Relaxed structures: amorphous SiO2/HfO2 with an oxide layer of 75% Ga and 25% Lu

Each slab has the added oxide between SiO2 below and HfO2 above. Learned potentials melted, quenched and relaxed it. DFT then relaxed only its middle, for up to 12 steps.

A slab (Ga6Hf24Lu2O108Si24), relaxed in r2SCAN:
164
Lattice="10.5 0 0 0 10.5 0 0 0 29" pbc="T T F"
O 7.549 8.555 5.347
O 9.002 6.321 5.528
O 10.416 8.448 5.484
O 5.518 10.246 5.691
O 6.22 2.295 5.879
Si 8.935 7.883 5.888
O 3.552 1.296 5.989
O 8.865 1.651 6.072
O 2.024 6.709 6.141
O 2.268 9.375 6.1
O 0.997 1.225 6.217
O 8.237 4.099 6.338
O 0.493 4.634 6.287
Si 5.123 1.172 6.369
Si 1.264 8.144 6.388
Si 6.49 9.203 6.426
Si 2.34 0.419 6.623
Si 7.66 2.62 6.591
Si 9.44 5.14 6.557
Si 10.136 1.412 7.042
Si 1.809 5.321 7.007
O 3.163 4.462 7.309
O 5.609 8.139 7.281
O 8.773 8.165 7.497
O 7.305 10.165 7.474
O 9.89 0.076 7.92
O 0.75 8.021 7.937
O 5.156 1.197 8.007
O 9.471 5.821 8.034
O 10.246 2.674 8.07
O 2.434 0.303 8.233
O 7.465 2.416 8.195
Si 8.641 9.618 8.199
O 1.423 5.681 8.56
O 5.323 3.706 8.707
Si 4.047 4.688 8.701
O 4.529 6.225 8.713
Si 0.167 6.698 8.733
Si 5.025 7.752 8.757
Si 6.013 2.256 8.904
O 3.753 8.69 9.174
Si 2.954 10.03 9.544
Si 10.417 2.552 9.7
O 8.453 9.431 9.803
O 6.2 7.986 9.85
O 1.522 2.61 10.068
O 3.214 4.594 10.053
O 10.243 7.087 10.241
O 9.827 1.266 10.414
O 6.186 1.829 10.441
O 9.746 3.878 10.394
O 3.909 0.34 10.579
O 1.753 9.644 10.572
Si 7.265 8.777 10.738
Si 2.356 3.644 10.992
O 6.616 9.964 11.618
Lu 0.027 10.251 11.621
Si 9.56 7.09 11.717
O 8.077 7.735 11.67
Si 6.227 1.023 11.84
O 3.48 2.974 11.894
Si 10.164 4.213 11.922
O 1.281 4.408 11.957
Ga 3.144 10.107 12.075
O 9.492 5.617 12.359
O 10.48 8.089 12.653
O 4.892 1.101 12.825
O 7.338 1.792 12.751
O 3.315 8.512 12.847
O 1.721 0.536 12.977
O 9.727 3.044 12.951
O 9.482 0.362 13.327
Si 4.21 2.59 13.252
Si 8.798 1.775 13.445
O 5.318 3.52 13.87
O 3.031 2.396 14.354
Si 2.123 1.068 14.484
Ga 0.137 7.766 14.463
Ga 3.227 8.475 14.616
O 8.549 2.195 15.032
O 9.174 7.017 15.02
O 3.149 10.429 15.021
Lu 6.408 2.897 15.505
O 1.585 8.038 15.484
O 0.966 1.371 15.58
O 4.662 8.371 15.682
Ga 10.111 2.638 15.919
O 7.45 4.636 16.103
Ga 9.008 5.652 16.149
O 5.848 0.947 16.235
O 10.477 4.42 16.219
Ga 4.587 10.088 16.247
O 5.202 3.334 17.52
O 2.857 9.93 17.58
O 10.26 2.232 17.703
O 2.392 2.882 17.717
O 2.721 6.301 17.655
O 0.206 6.479 17.718
O 8.113 6.45 17.704
O 7.97 9.7 17.783
O 0.306 9.755 17.779
O 7.646 2.666 17.889
Hf 1.49 4.719 17.949
O 5.564 6.367 17.903
Hf 1.565 8.084 17.875
O 5.445 9.634 17.945
Hf 1.476 1.026 18.04
Hf 6.803 0.847 18.13
Hf 6.738 4.646 18.083
Hf 6.799 8.017 18.253
Hf 4.048 2.937 19.168
Hf 9.196 2.715 19.335
Hf 4.097 6.327 19.278
Hf 9.443 6.341 19.32
Hf 9.44 9.751 19.293
O 2.96 8.105 19.402
Hf 4.031 9.853 19.372
O 2.977 1.119 19.461
O 2.947 4.618 19.485
O 8.26 4.585 19.458
O 8.257 0.935 19.635
O 0.27 4.528 19.582
O 5.489 1.119 19.653
O 0.314 8.042 19.713
O 8.238 8.022 19.671
O 0.312 1.004 19.764
O 5.477 4.539 19.785
O 5.502 8.04 19.829
O 4.371 2.805 21.421
O 9.623 2.808 21.411
O 4.372 6.302 21.421
O 9.623 6.301 21.411
O 4.376 9.802 21.419
O 9.627 9.8 21.411
O 1.651 2.797 21.613
O 6.898 2.801 21.616
O 1.651 6.296 21.615
O 6.9 6.299 21.617
O 1.653 9.797 21.61
O 6.901 9.8 21.612
Hf 0.541 1.046 21.895
Hf 5.788 1.049 21.905
Hf 0.537 4.547 21.898
Hf 5.786 4.551 21.906
Hf 0.54 8.046 21.896
Hf 5.789 8.05 21.904
Hf 3.121 2.796 23.005
Hf 8.375 2.8 22.999
Hf 3.123 6.296 23.005
Hf 8.377 6.298 23
Hf 3.123 9.796 23.003
Hf 8.377 9.798 22.997
O 1.976 1.045 23.426
O 4.419 1.05 23.376
O 7.231 1.049 23.426
O 9.671 1.052 23.365
O 1.975 4.544 23.428
O 7.229 4.55 23.429
O 4.416 4.551 23.379
O 9.669 4.552 23.372
O 1.976 8.048 23.427
O 4.418 8.049 23.376
O 9.671 8.048 23.367
O 7.23 8.051 23.427

A slab (Ga6Hf24Lu2O108Si24), relaxed in r2SCAN:
164
Lattice="10.5 0 0 0 10.5 0 0 0 29" pbc="T T F"
O 5.884 4.93 5.4
O 6.747 2.186 5.486
O 7.482 9.965 5.552
O 4.007 6.961 5.684
O 6.456 7.503 5.698
O 4.28 2.982 5.849
O 2.08 8.963 5.892
O 2.395 1.121 5.968
O 1.597 6.34 6.021
Si 5.82 3.424 6.056
O 1.711 3.65 6.052
Si 5.43 6.338 6.127
Si 7.099 0.85 6.353
Si 2.645 7.499 6.374
O 8.898 7.745 6.411
Si 7.484 8.54 6.364
Si 2.865 2.581 6.489
O 9.919 5.189 6.471
Si 1.023 4.974 6.663
Si 1.762 10.338 6.723
O 0.201 0.15 7.052
O 5.765 0.5 7.252
Si 9.241 6.435 7.301
O 8.332 1.097 7.372
O 6.34 3.605 7.597
O 5.428 6.012 7.743
O 7.07 8.876 7.912
O 7.943 5.783 7.992
O 2.886 7.628 7.978
O 3.097 2.569 8.088
Si 9.657 0.679 8.183
O 2.472 10.2 8.166
O 1.308 4.886 8.265
Si 6.574 5.019 8.379
O 10.321 6.966 8.422
Si 6.027 9.979 8.503
Si 3.154 8.936 8.9
O 10.076 2.051 8.977
O 4.735 9.194 9.03
Si 2.267 3.719 9.071
O 9.271 10.108 9.35
O 6.723 0.156 9.802
O 3.534 4.302 9.928
O 6.516 5.004 9.972
Si 10.456 6.711 10.025
O 1.323 3.101 10.203
O 2.705 8.766 10.41
Si 8.221 0.059 10.535
O 1.267 5.836 10.5
Si 10.358 2.404 10.564
O 9.206 5.96 10.692
O 0.215 8.104 10.826
O 5.94 7.509 10.984
O 8.754 1.468 11.106
Si 6.226 5.967 11.26
O 9.64 3.614 11.546
Si 3.922 4.077 11.491
Si 1.644 8.389 11.541
Ga 6.112 9.156 11.639
O 0.565 1.369 11.704
O 7.884 9.555 11.748
O 4.484 2.594 11.789
O 4.939 5.242 11.91
O 4.85 10.359 11.999
Si 9.102 5.085 12.144
Si 1.608 5.709 12.069
O 7.465 5.734 12.334
O 2.594 4.47 12.429
O 2.23 7.156 12.458
O 1.437 9.566 12.578
Si 4.452 1.242 12.747
Si 1.427 0.607 12.838
O 0.175 5.607 12.884
O 2.866 1.214 13.116
Lu 9.291 2.204 13.353
O 8.721 4.344 13.704
O 0.51 0.895 14.141
O 5.312 1.411 14.064
O 5.883 7.276 14.159
O 5.491 4.184 14.413
Hf 6.974 5.705 14.594
O 7.959 1.854 14.809
Ga 6.255 2.518 15.049
Ga 4.405 7.855 15.035
Ga 3.873 4.505 15.186
Lu 10.453 5.185 15.217
O 8.764 6.497 15.212
O 3.646 9.5 15.191
O 10.334 3.067 15.342
O 3.344 6.245 15.281
Ga 1.258 1.904 15.457
O 2.715 3.097 15.513
O 6.885 3.517 16.471
O 6.578 5.94 16.612
Hf 8.73 2.661 16.765
O 9.905 0.892 16.861
O 1.971 1.04 16.909
O 1.382 5.201 16.89
O 4.523 7.931 16.955
O 9.801 8.333 17.026
O 9.249 4.736 17.09
O 7.251 8.417 17.122
Hf 3.322 9.847 17.125
O 7.383 1.051 17.205
O 4.182 4.419 17.211
Hf 8.48 6.743 17.247
O 2.059 8.185 17.192
O 4.482 1.547 17.386
Ga 3.164 2.792 17.386
Hf 3.132 6.398 17.461
Hf 8.589 9.929 17.535
Hf 6.039 4.795 18.258
O 9.929 2.827 18.548
Hf 5.838 8.084 18.54
Hf 0.621 1.118 18.57
Hf 5.99 1.092 18.604
Hf 0.348 4.737 18.57
Hf 0.619 8.219 18.603
O 4.766 9.83 18.564
O 4.695 6.317 18.811
O 9.896 6.522 18.787
O 2.012 2.962 18.855
O 6.79 2.995 19.014
O 7.248 6.388 18.987
O 1.987 9.997 18.994
O 9.943 9.964 19.014
O 1.903 6.395 19.085
O 7.223 9.914 19.116
O 0.772 1.2 20.688
O 6.023 1.197 20.691
O 0.768 4.687 20.699
O 6.019 4.687 20.692
O 0.77 8.186 20.688
O 6.021 8.187 20.686
O 3.296 1.19 20.879
O 8.547 1.194 20.887
O 3.293 4.686 20.893
O 8.544 4.69 20.896
O 3.292 8.184 20.877
O 8.544 8.192 20.884
Hf 2.177 2.937 21.178
Hf 7.428 2.941 21.18
Hf 2.176 6.434 21.178
Hf 7.429 6.44 21.175
Hf 2.181 9.938 21.166
Hf 7.431 9.942 21.174
Hf 4.763 1.187 22.27
Hf 10.016 1.191 22.273
Hf 4.764 4.685 22.275
Hf 10.012 4.689 22.282
Hf 4.761 8.184 22.265
Hf 10.013 8.19 22.271
O 6.052 2.939 22.65
O 0.803 6.442 22.649
O 6.052 6.439 22.642
O 0.804 9.942 22.633
O 6.052 9.938 22.637
O 0.804 2.937 22.652
O 3.613 2.933 22.704
O 8.865 2.94 22.709
O 3.614 6.44 22.701
O 8.863 6.445 22.703
O 3.614 9.935 22.691
O 8.865 9.941 22.702

A slab (Ga6Hf24Lu2O108Si24), relaxed in r2SCAN:
164
Lattice="10.5 0 0 0 10.5 0 0 0 29" pbc="T T F"
O 0.84 8.941 5.445
O 9.098 7.178 5.687
O 3.725 9.862 5.708
O 5.346 7.885 5.764
O 8.989 4.465 5.949
O 6.382 10.398 5.899
O 1.665 0.791 6.012
O 8.192 1.866 6.104
O 4.191 5.452 6.14
Si 2.143 9.735 6.149
O 2.261 3.598 6.176
O 6.791 5.821 6.165
Si 9.937 8.491 6.224
Si 5.168 9.394 6.332
O 8.937 9.77 6.313
Si 8.383 5.905 6.434
Si 7.77 0.373 6.612
Si 5.375 6.476 6.562
Si 1.586 2.216 6.774
Si 9.028 3.075 6.801
O 0.037 2.566 6.98
Si 2.922 4.879 6.968
O 1.899 6.135 7.207
O 2.336 8.826 7.51
O 10.449 7.977 7.678
Si 1.474 7.513 7.987
O 5.347 9.317 7.96
O 8.534 5.994 8.059
O 7.542 0.557 8.208
O 2.355 1.893 8.16
O 5.153 6.781 8.159
O 8.458 3.424 8.299
O 3.437 4.273 8.399
Si 5.214 8.133 9.075
Si 2.932 2.97 9.214
Si 8.52 4.809 9.169
O 1.485 7.066 9.539
Si 7.387 10.139 9.624
O 6.679 8.636 9.735
O 10.39 1.624 9.941
O 9.842 4.45 10.03
O 0.905 9.472 10.028
O 7.308 5.292 10.113
O 3.999 8.353 10.077
O 1.701 3.481 10.185
O 8.886 9.998 10.223
O 3.955 2.373 10.309
Si 10.337 0.103 10.534
Si 0.176 3.142 10.531
O 6.612 0.527 10.763
Si 0.968 7.985 10.763
O 6.482 3.104 11.066
Si 6.877 4.622 11.508
Si 3.628 8.666 11.62
O 10.269 7.676 11.741
Si 6.663 1.709 11.832
O 2.236 7.844 11.905
O 3.099 10.183 11.916
O 0.293 0.165 12.107
Ga 3.71 2.429 12.094
O 10.315 3.028 12.105
O 5.714 5.339 12.309
O 4.907 8.168 12.445
O 8.155 4.485 12.486
Si 1.785 0.278 12.76
O 8.009 1.844 12.772
O 5.367 1.595 12.867
O 2.186 1.817 12.912
Si 8.97 3.187 12.973
O 3.639 3.775 13.387
Lu 0.603 7.653 13.708
Ga 5.097 4.778 13.924
O 0.488 5.617 13.977
Si 5.332 7.943 14.002
O 1.617 9.941 14.14
O 6.868 8.108 14.378
O 9.353 3.463 14.505
O 4.677 6.504 14.54
O 4.472 9.089 14.738
Ga 5.504 1.751 14.783
Ga 2.829 3.076 14.962
Si 10.452 4.558 15.031
O 5.948 3.564 15.094
O 3.638 1.368 15.158
O 9.897 8.126 15.449
O 2.167 7.706 15.529
O 1.18 3.584 15.578
O 6.521 0.582 15.738
Lu 7.949 9.338 15.674
Hf 3.02 9.863 15.674
Ga 3.273 6.274 15.941
O 3.708 4.453 15.967
O 10.02 5.232 16.455
Hf 0.49 7.774 17.071
Hf 5.577 4.171 17.256
O 1.623 9.565 17.338
O 4.226 9.871 17.322
O 9.473 9.916 17.321
O 4.586 2.329 17.412
O 4.461 6.463 17.351
O 1.783 6.02 17.502
O 6.887 9.087 17.542
O 9.87 2.399 17.583
O 6.99 2.627 17.645
O 6.901 5.893 17.629
O 1.887 2.312 17.707
Hf 0.713 4.063 17.746
Hf 5.809 0.749 17.791
Hf 0.431 0.757 18.075
Ga 5.899 7.513 18.134
O 9.579 7.529 18.52
O 4.394 4.342 18.918
Hf 8.427 2.568 19.045
Hf 8.439 9.422 19.04
Hf 3.353 2.492 19.071
O 9.68 4.375 19.061
Hf 8.335 5.885 19.083
Hf 3.179 6.121 19.071
Hf 3.216 9.493 19.101
O 4.489 7.863 19.337
O 7.161 0.621 19.354
O 4.449 0.738 19.397
O 9.635 0.67 19.534
O 1.925 4.261 19.491
O 1.935 7.8 19.485
O 1.875 0.61 19.56
O 7.213 4.213 19.625
O 7.232 7.689 19.597
O 3.073 2.47 21.202
O 8.322 2.481 21.194
O 3.075 5.976 21.201
O 8.325 5.967 21.194
O 3.071 9.472 21.201
O 8.32 9.469 21.193
O 0.548 2.474 21.388
O 5.796 2.474 21.388
O 0.551 5.975 21.393
O 5.798 5.973 21.386
O 0.545 9.474 21.388
O 5.794 9.474 21.389
Hf 1.665 0.724 21.684
Hf 6.911 0.724 21.677
Hf 1.668 4.224 21.684
Hf 6.919 4.224 21.679
Hf 1.667 7.725 21.686
Hf 6.914 7.724 21.676
Hf 4.333 2.472 22.784
Hf 9.58 2.473 22.778
Hf 4.335 5.972 22.782
Hf 9.58 5.971 22.78
Hf 4.33 9.472 22.785
Hf 9.578 9.472 22.777
O 8.288 0.725 23.142
O 8.29 7.721 23.146
O 0.228 0.723 23.206
O 3.039 0.722 23.156
O 5.481 0.723 23.209
O 0.233 4.222 23.208
O 3.044 4.225 23.154
O 5.486 4.223 23.207
O 8.291 4.226 23.155
O 0.23 7.725 23.209
O 3.042 7.725 23.157
O 5.484 7.722 23.205

A slab (Ga6Hf24Lu2O108Si24), relaxed in r2SCAN:
164
Lattice="10.5 0 0 0 10.5 0 0 0 29" pbc="T T F"
O 9.739 0.756 5.298
O 1.187 9.284 5.428
O 9.006 8.667 5.626
O 8.738 3.546 5.725
O 8.251 6.157 5.71
Si 10.173 9.781 5.885
O 3.973 8.956 6.027
O 6.047 0.08 6.143
O 2.245 6.961 6.085
Si 9.345 2.083 6.209
O 5.645 2.652 6.235
O 3.972 4.904 6.234
O 6.487 8.022 6.296
Si 2.411 8.58 6.3
Si 8.047 7.609 6.423
Si 8.325 4.835 6.647
Si 5.438 9.182 6.703
O 3.032 2.526 6.753
Si 6.451 1.424 6.947
O 0.265 2.458 6.875
Si 4.377 3.445 6.866
Si 2.793 5.747 7.013
O 8.058 1.578 7.069
Si 1.647 2.975 7.507
O 1.712 4.614 7.485
O 6.914 4.845 7.494
O 10.213 9.863 7.506
O 9.506 5.06 7.759
O 2.159 9.079 7.836
O 8.411 7.379 8.032
O 3.34 6.514 8.326
O 5.422 9.258 8.346
O 4.755 3.789 8.427
O 0.404 7.352 8.429
Si 0.667 8.96 8.449
O 5.941 1.275 8.48
Si 9.608 6.411 8.658
O 1.731 2.239 8.937
Si 6.05 4.673 8.875
Si 5.42 0.04 9.378
O 5.708 6.148 9.357
Si 4.209 6.629 9.721
O 0.68 9.398 9.969
O 6.734 3.838 10.087
O 4.074 0.527 10.168
O 9.308 6.005 10.168
Si 1.144 2.505 10.429
O 6.429 9.991 10.527
O 0.286 3.857 10.582
O 4.652 7.946 10.661
O 3.49 5.664 10.799
O 0.231 1.268 10.915
O 2.492 2.421 11.319
Si 9.767 4.918 11.278
Si 0.603 10.242 11.33
Si 5.936 8.721 11.444
Si 3.321 1.045 11.53
Si 6.989 3.614 11.677
O 8.476 4.211 11.944
O 2.219 10.311 11.916
O 7.254 7.992 12.008
O 6.878 2.139 12.301
O 10.001 9.683 12.289
Ga 4.207 5.627 12.423
O 0.04 5.747 12.383
O 5.811 4.507 12.499
O 5.041 9.439 12.623
O 1.689 7.747 12.695
O 4.227 1.344 12.796
Ga 3.275 8.636 12.93
Ga 8.647 8.746 13.024
Si 0.562 6.859 13.424
Hf 5.966 0.775 13.545
O 4.287 7.058 13.551
O 3.499 4.509 13.755
O 7.674 9.987 14.005
O 9.768 7.633 14.103
Ga 5.285 3.947 14.237
O 1.212 5.908 14.599
O 3.377 9.042 14.717
O 5.682 2.361 14.896
Si 2.386 4.85 14.961
O 5.837 5.335 15.254
O 1.972 3.378 15.383
O 5.56 10.384 15.393
Hf 4.424 7.371 15.649
O 1.081 9.02 15.777
Ga 7.155 9.529 15.766
O 6.361 7.823 15.936
Si 2.546 9.632 16.005
O 3.192 5.717 16.107
O 2.719 0.732 16.27
O 8.859 6.269 16.614
Lu 4.884 1.351 16.747
O 9.928 3.176 16.727
Hf 10.107 8.022 16.679
Hf 6.829 5.918 16.791
O 8.593 9.152 16.815
O 3.495 8.713 17.046
Hf 1.473 2.487 17.098
O 7.279 0.832 17.27
Ga 8.927 1.731 17.269
O 0.117 0.913 17.384
O 3.949 3.217 17.72
O 7.594 4.261 17.69
O 5.068 6.369 17.691
O 1.344 4.462 17.785
Hf 9.772 4.869 17.913
Hf 3.3 5.216 18.287
O 0.027 6.709 18.338
O 0.529 9.055 18.287
O 4.215 0.575 18.622
O 1.919 1.825 19.071
O 8.819 1.892 19.149
O 2.779 7.005 19.195
Lu 4.088 8.985 19.181
Hf 0.507 0.348 19.288
Hf 7.42 0.274 19.349
O 6.157 1.836 19.638
Hf 3.965 2.405 19.609
Hf 7.394 3.493 19.566
Hf 1.054 7.726 19.664
O 9.189 4.568 19.818
O 2.846 4.249 19.931
O 6.024 9.506 19.905
O 5.693 4.364 19.973
O 2.13 9.606 19.999
O 9.257 9.983 19.988
O 0.569 3.071 21.608
O 4.094 3.072 21.611
O 7.582 3.069 21.614
O 0.584 8.322 21.606
O 4.104 8.323 21.604
O 7.594 8.32 21.609
O 0.585 0.349 21.799
O 4.09 0.351 21.797
O 7.588 0.351 21.806
O 0.586 5.597 21.806
O 4.092 5.598 21.807
O 7.588 5.6 21.812
Hf 2.337 4.491 22.091
Hf 5.84 4.485 22.1
Hf 9.334 4.484 22.097
Hf 2.338 9.74 22.084
Hf 5.84 9.736 22.087
Hf 9.336 9.735 22.09
Hf 0.581 1.822 23.191
Hf 4.086 1.821 23.192
Hf 7.584 1.822 23.199
Hf 0.59 7.074 23.192
Hf 4.095 7.076 23.192
Hf 7.592 7.076 23.198
O 2.335 0.681 23.609
O 5.831 0.676 23.615
O 9.337 0.676 23.617
O 2.329 3.121 23.558
O 5.834 3.119 23.576
O 9.328 3.119 23.575
O 2.341 5.934 23.615
O 5.839 5.93 23.623
O 9.343 5.929 23.621
O 2.345 8.374 23.555
O 5.845 8.372 23.567
O 9.341 8.371 23.569

A slab (Ga6Hf24Lu2O108Si24), relaxed in r2SCAN:
164
Lattice="10.5 0 0 0 10.5 0 0 0 28" pbc="T T F"
O 0.157 7.94 5.022
O 8.508 2.124 5.055
O 2.84 7.321 5.105
O 8 7.351 5.066
O 0.565 1.267 5.209
O 2.162 9.77 5.219
O 5.884 2.443 5.295
O 5.411 6.386 5.27
O 3.276 1.653 5.426
O 7.429 4.682 5.423
O 9.048 9.944 5.421
Si 1.643 8.293 5.602
Si 9.534 1 5.688
Si 7.337 3.072 5.729
Si 6.974 6.236 5.741
Si 9.2 8.319 5.672
Si 1.981 0.748 5.835
Si 3.934 6.487 5.964
Si 4.66 1.943 6.244
O 3.195 5.057 6.189
O 4.979 0.571 7.06
O 1.437 8.235 7.199
O 9.583 1.3 7.291
O 7.467 2.858 7.337
O 4.41 3.12 7.333
O 7.012 6.582 7.343
O 9.196 7.953 7.275
O 4.149 7.168 7.406
O 1.915 0.639 7.48
Si 3.121 4.091 7.477
O 1.792 3.168 7.609
O 7.395 0.229 7.906
Si 8.22 1.629 8.095
Si 5.835 0.018 8.313
Si 8.152 7.243 8.303
Si 1.863 1.843 8.572
O 5.577 8.969 8.587
Si 1.838 8.2 8.712
O 3.195 5.021 8.802
Si 4.646 7.708 8.821
O 8.795 5.888 9.028
O 0.553 1.713 9.44
O 3.241 8.421 9.363
O 5.485 1.036 9.488
O 3.098 1.937 9.578
O 8.474 2.067 9.6
O 7.75 8.144 9.594
O 5.103 6.486 9.748
O 0.772 7.846 9.752
O 5.125 3.669 9.873
Si 4.295 5.057 10.028
Si 4.582 2.142 10.224
Si 9.883 2.285 10.394
O 9.984 3.933 10.493
Si 9.057 5.276 10.525
Si 7.944 9.022 11.033
O 7.319 10.469 10.996
O 9.592 9.087 11.089
O 9.959 6.364 11.31
Si 0.048 7.836 11.25
O 3.584 5.114 11.44
O 7.742 5.071 11.45
O 9.972 1.568 11.783
O 4.687 1.923 11.795
O 7.499 8.264 12.412
Lu 6.848 1.407 12.488
O 0.957 7.916 12.591
O 5.918 3.749 12.848
Si 7.387 4.394 12.914
O 2.297 2.73 12.971
Hf 3.81 3.854 12.99
O 8.373 3.125 13.173
Lu 0.27 2.822 13.285
O 10.254 4.983 13.771
Ga 0.954 6.35 13.786
O 6.693 10.409 13.841
Si 7.647 9.099 13.887
O 9.161 9.736 13.853
O 2.491 5.392 13.967
Ga 0.269 9.098 14.123
O 7.411 5.327 14.278
O 1.558 10.246 14.574
O 4.357 4.128 15.015
O 0.476 7.555 15.107
O 7.474 8.1 15.136
O 0.05 2.879 15.38
Hf 9.111 4.41 15.394
Ga 6.052 4.624 15.591
O 7.423 3.301 15.73
Ga 2.843 4.99 15.75
O 3.829 9.253 15.824
Si 2.486 10.127 15.883
O 2.504 1.195 16.475
O 2.49 6.629 16.515
O 9.297 6.061 16.705
O 5.738 6.221 16.664
O 2.346 3.798 17.109
Hf 7.586 7.604 17.087
O 9.346 8.694 17.122
O 1.774 9.245 17.121
O 9.247 1.117 17.202
O 5.751 1.165 17.217
Hf 0.546 7.513 17.235
Hf 4.14 7.699 17.191
Hf 0.483 2.25 17.35
O 9.309 3.595 17.336
O 5.564 3.662 17.271
O 5.907 8.73 17.271
Hf 4.021 2.208 17.535
Hf 7.52 2.224 17.546
O 0.698 5.92 18.533
O 3.902 5.946 18.616
O 7.515 6.015 18.583
Hf 9.329 10.068 18.637
O 0.727 0.678 18.654
Hf 5.69 5.008 18.704
Hf 9.328 4.992 18.704
Hf 5.777 10.145 18.66
O 3.824 0.651 18.775
Ga 2.301 4.81 18.829
O 7.521 0.69 18.945
Ga 2.223 10.041 18.875
O 3.906 8.662 18.971
O 0.57 3.422 19.082
O 7.477 3.493 19.12
O 0.462 8.599 19.116
O 7.615 8.691 19.051
O 3.947 3.407 19.163
O 2.258 4.579 20.75
O 5.755 4.585 20.747
O 9.257 4.579 20.745
O 2.259 9.827 20.749
O 5.756 9.834 20.745
O 9.253 9.83 20.746
O 2.256 2.05 20.942
O 5.755 2.057 20.94
O 9.257 2.053 20.942
O 2.256 7.299 20.943
O 5.756 7.307 20.946
O 9.256 7.302 20.936
Hf 0.507 3.166 21.231
Hf 4.005 3.17 21.231
Hf 7.507 3.171 21.229
Hf 0.507 8.416 21.228
Hf 4.005 8.419 21.233
Hf 7.507 8.421 21.229
Hf 2.256 0.58 22.333
Hf 5.755 0.584 22.33
Hf 9.255 0.581 22.331
Hf 2.255 5.83 22.335
Hf 5.755 5.833 22.334
Hf 9.255 5.832 22.329
O 0.506 4.537 22.703
O 4.007 4.538 22.706
O 7.506 4.539 22.702
O 0.504 9.786 22.7
O 4.007 9.788 22.706
O 7.506 9.789 22.704
O 0.506 1.728 22.761
O 4.005 1.73 22.757
O 7.505 1.731 22.755
O 0.503 6.979 22.757
O 4.004 6.979 22.761
O 7.509 6.981 22.756

A slab (Ga6Hf24Lu2O108Si24), relaxed in r2SCAN:
164
Lattice="10.5 0 0 0 10.5 0 0 0 29" pbc="T T F"
O 2.934 7.616 5.196
O 2.021 5.082 5.349
O 2.283 10.496 5.564
O 10.009 3.853 5.715
O 4.697 5.555 5.754
Si 3.159 6.142 5.88
O 1.854 2.555 5.969
O 7.084 4.106 5.97
Si 1.091 3.98 6.148
Si 2.674 8.983 6.078
O 6.705 0.15 6.328
Si 2.622 1.268 6.548
O 4.266 1.364 6.535
O 9.384 10.019 6.524
Si 8.585 3.684 6.561
Si 6.032 5.204 6.644
O 4.204 9.258 6.655
Si 5.177 0.056 6.934
O 8.49 2.088 6.905
O 6.965 6.523 6.897
O 1.292 8.655 6.909
Si 8.154 0.487 7.056
O 9.471 7.399 7.128
Si 10.236 8.835 7.32
O 2.877 6.383 7.467
O 1.141 4.42 7.714
O 8.774 4.814 7.741
Si 8.352 6.4 7.76
O 2.164 1.002 8.107
O 5.543 4.683 8.117
Si 2.068 5.465 8.53
O 5.476 10.496 8.497
O 8.065 0.122 8.634
O 10.206 9.215 8.901
O 10.224 1.359 9.092
O 0.985 6.513 9.248
O 8.717 6.859 9.327
Si 4.742 4.194 9.408
O 3.189 4.702 9.393
Si 1.273 1.184 9.454
O 4.942 2.579 9.451
Si 10.213 7.513 9.651
Si 5.165 0.985 9.786
Si 8.902 0.81 9.863
O 1.721 2.552 10.183
O 3.821 0.433 10.445
O 5.486 5.067 10.543
O 8.318 2.149 10.634
O 1.351 10.488 10.604
O 6.207 0.885 11.04
O 9.041 10.297 11.107
O 10.432 7.731 11.25
Ga 0.059 9.535 11.64
Si 1.691 3.113 11.702
Si 7.202 1.932 11.798
O 3.24 3.648 11.929
O 0.6 4.228 12.017
Si 6.093 4.875 12.004
Hf 2.875 0.344 12.107
O 6.497 3.331 12.133
O 7.28 5.886 12.389
O 1.681 1.788 12.671
O 1.868 9.138 12.7
O 4.975 5.208 13.117
O 7.642 1.445 13.29
Si 3.64 4.36 13.323
Lu 0.36 5.844 13.279
O 4.161 0.074 13.628
O 10.226 9.737 13.718
O 2.419 5.3 13.839
O 8.972 7.268 13.751
Si 7.823 6.105 13.911
O 8.795 4.793 14.181
Si 1.148 9.075 14.158
O 3.943 7.981 14.454
O 3.751 3.351 14.585
Ga 8.86 8.845 14.655
O 0.954 7.607 14.756
Si 3.769 9.517 14.751
Si 7.59 1.153 14.879
O 6.798 6.55 15.045
O 2.105 10.02 15.139
O 7.62 10.039 15.057
O 0.6 5.139 15.48
O 8.748 1.982 15.711
Hf 2.414 4.235 15.742
O 6.294 1.488 15.818
O 1.212 2.532 15.835
Hf 9.464 3.941 15.914
Lu 5.128 7.268 16.095
O 4.314 9.634 16.266
Ga 0.095 6.928 16.359
O 9.473 8.495 16.384
Ga 1.937 1.033 16.475
O 3.723 5.637 16.528
O 9.171 5.79 16.796
O 3.675 1.583 17.148
O 7.633 3.881 17.169
Hf 5.464 0.448 17.257
O 6.521 9.078 17.541
O 10.01 3.338 17.879
O 2.234 4.016 17.948
O 1.142 7.026 17.855
O 9.315 0.492 17.956
O 1.603 10.483 17.964
Hf 8.226 2.182 18.057
O 3.975 7.762 18.148
Hf 8.485 9.141 18.061
O 6.075 6.496 18.191
Hf 7.822 5.565 18.333
Ga 2.924 9.274 18.442
Hf 3.509 5.799 18.529
Ga 3.477 2.716 18.567
O 6.512 1.381 18.751
O 8.678 7.342 18.835
O 4.67 4.149 18.865
O 4.576 10.031 19.072
Hf 0.608 3.976 19.408
Hf 5.743 8.143 19.461
O 10.138 9.141 19.451
Hf 0.271 7.259 19.645
Hf 0.089 0.54 19.662
O 1.501 2.136 19.783
O 1.905 5.593 19.82
O 9.73 5.415 19.917
O 9.149 2.094 19.962
O 2.241 8.589 19.97
O 7.177 9.5 19.991
O 4.082 1.982 20.115
O 7.228 4.719 20.082
O 4.389 6.108 20.623
Hf 5.432 0.513 20.746
Hf 5.391 4.119 20.789
O 6.854 7.261 21.118
O 6.286 2.422 21.337
O 1.343 0.118 21.386
O 4.87 8.81 21.387
O 9.354 0.093 21.509
O 0.978 3.974 21.511
O 1.197 7.234 21.526
Hf 2.555 1.982 21.648
Hf 8.16 1.839 21.8
O 3.603 3.8 21.8
Hf 2.497 5.594 21.825
Hf 8.193 5.662 21.765
O 9.24 7.452 21.763
Hf 2.786 9.018 21.834
O 8.849 3.757 22.004
O 3.781 0.442 22.072
O 6.853 0.255 22.168
Hf 7.856 8.961 22.17
O 6.284 5.174 22.545
Hf 5.411 7.038 22.624
O 3.416 7.185 22.886
Hf 0.162 0.191 23.098
Hf 10.486 3.806 23.205
Hf 0.1 7.344 23.224
O 1.374 2.023 23.311
O 9.37 1.841 23.492
O 1.366 5.449 23.534
O 9.39 5.632 23.545
O 1.455 9.07 23.464
O 6.686 8.165 23.576
O 9.428 9.102 23.649
